Relaxed crystal structures

Sr2MnGe2O7 (P-421m), relaxed in r2SCAN+U:
{"group": "P-42_1m", "cell": {"a": 8.295, "c": 5.319}, "sites": [["Sr", "4e", 0.1661, 0.6661, 0.4941], ["Mn", "2a", 0, 0, 0], ["Ge", "4e", 0.3591, 0.8591, 0.0564], ["O", "2c", 0, 0.5, 0.8127], ["O", "4e", 0.3614, 0.8614, 0.7326], ["O", "8f", 0.0806, 0.1843, 0.7834]]}

La2Be2MnO7 (P21212), relaxed in r2SCAN+U:
{"group": "P2_12_12", "cell": {"a": 7.574, "b": 7.954, "c": 4.869}, "sites": [["La", "4c", 0.1562, 0.3361, 0.0019], ["Be", "4c", 0.1379, 0.6268, 0.5322], ["Mn", "2a", 0, 0, 0.5241], ["O", "2b", 0, 0.5, 0.659], ["O", "4c", 0.0881, 0.8117, 0.6788], ["O", "4c", 0.1523, 0.6302, 0.208], ["O", "4c", 0.1669, 0.0723, 0.3039]]}

La2Be2GeO7 (P-421m), no spin, relaxed in r2SCAN+U:
{"group": "P-42_1m", "cell": {"a": 7.683, "c": 4.959}, "sites": [["La", "4e", 0.1609, 0.6609, 0.498], ["Be", "4e", 0.3673, 0.8673, 0.0372], ["Ge", "2a", 0, 0, 0], ["O", "2c", 0, 0.5, 0.8356], ["O", "4e", 0.3577, 0.8577, 0.7191], ["O", "8f", 0.077, 0.1735, 0.8029]]}

Sr2MnO4F2·H2O (P-421m), relaxed in r2SCAN+U:
{"group": "P-42_1m", "cell": {"a": 7.942, "c": 4.855}, "sites": [["Sr", "4e", 0.1671, 0.6671, 0.5136], ["Mn", "2a", 0, 0, 0], ["H", "4e", 0.4312, 0.9312, 0.9952], ["O", "2c", 0, 0.5, 0.8809], ["F", "4e", 0.3731, 0.8731, 0.6658], ["O", "8f", 0.0632, 0.1526, 0.7975]]}

Ba2MnO4F2·H2O (P-421m), relaxed in r2SCAN+U:
{"group": "P-42_1m", "cell": {"a": 8.44, "c": 4.961}, "sites": [["Ba", "4e", 0.1707, 0.6707, 0.5117], ["Mn", "2a", 0, 0, 0], ["H", "4e", 0.4355, 0.9355, 0.9799], ["O", "2c", 0, 0.5, 0.8971], ["F", "4e", 0.3761, 0.8761, 0.6675], ["O", "8f", 0.0546, 0.1471, 0.8046]]}

Li2Ba2MnO4F3 (P-421m), relaxed in r2SCAN:
{"group": "P-42_1m", "cell": {"a": 8.249, "c": 5.3}, "sites": [["Ba", "4e", 0.1694, 0.6694, 0.5012], ["Mn", "2a", 0, 0, 0], ["Li", "4e", 0.361, 0.861, 0.0334], ["F", "2c", 0, 0.5, 0.8219], ["F", "4e", 0.3726, 0.8726, 0.6914], ["O", "8f", 0.0661, 0.1547, 0.8161]]}

Ba2MnV2O7 (P-421m), relaxed in r2SCAN:
{"group": "P-42_1m", "cell": {"a": 8.542, "c": 5.492}, "sites": [["Ba", "4e", 0.163, 0.663, 0.4956], ["Mn", "2a", 0, 0, 0], ["V", "4e", 0.3583, 0.8583, 0.0465], ["O", "2c", 0, 0.5, 0.8541], ["O", "4e", 0.3579, 0.8579, 0.7285], ["O", "8f", 0.0812, 0.1824, 0.8044]]}

Li2Sr2MnO4F3 (P-421m), relaxed in r2SCAN+U:
{"group": "P-42_1m", "cell": {"a": 7.931, "c": 5.113}, "sites": [["Sr", "4e", 0.1669, 0.6669, 0.5015], ["Mn", "2a", 0, 0, 0], ["Li", "4e", 0.36, 0.86, 0.0328], ["F", "2c", 0, 0.5, 0.8081], ["F", "4e", 0.3705, 0.8705, 0.6799], ["O", "8f", 0.072, 0.1558, 0.8032]]}

Sr2MnGe2O6N (P-421m), relaxed in r2SCAN:
{"group": "P-42_1m", "cell": {"a": 8.34, "c": 5.226}, "sites": [["Sr", "4e", 0.1586, 0.6586, 0.482], ["Mn", "2a", 0, 0, 0], ["Ge", "4e", 0.3645, 0.8645, 0.0223], ["N", "2c", 0, 0.5, 0.8278], ["O", "4e", 0.3577, 0.8577, 0.6895], ["O", "8f", 0.1042, 0.17, 0.841]]}

K2ZnMn2O7 (P-421m), relaxed in r2SCAN+U:
{"group": "P-42_1m", "cell": {"a": 8.257, "c": 5.619}, "sites": [["K", "4e", 0.1624, 0.6624, 0.4927], ["Zn", "2a", 0, 0, 0], ["Mn", "4e", 0.3593, 0.8593, 0.0547], ["O", "2c", 0, 0.5, 0.8318], ["O", "4e", 0.3578, 0.8578, 0.7657], ["O", "8f", 0.0816, 0.1828, 0.8183]]}
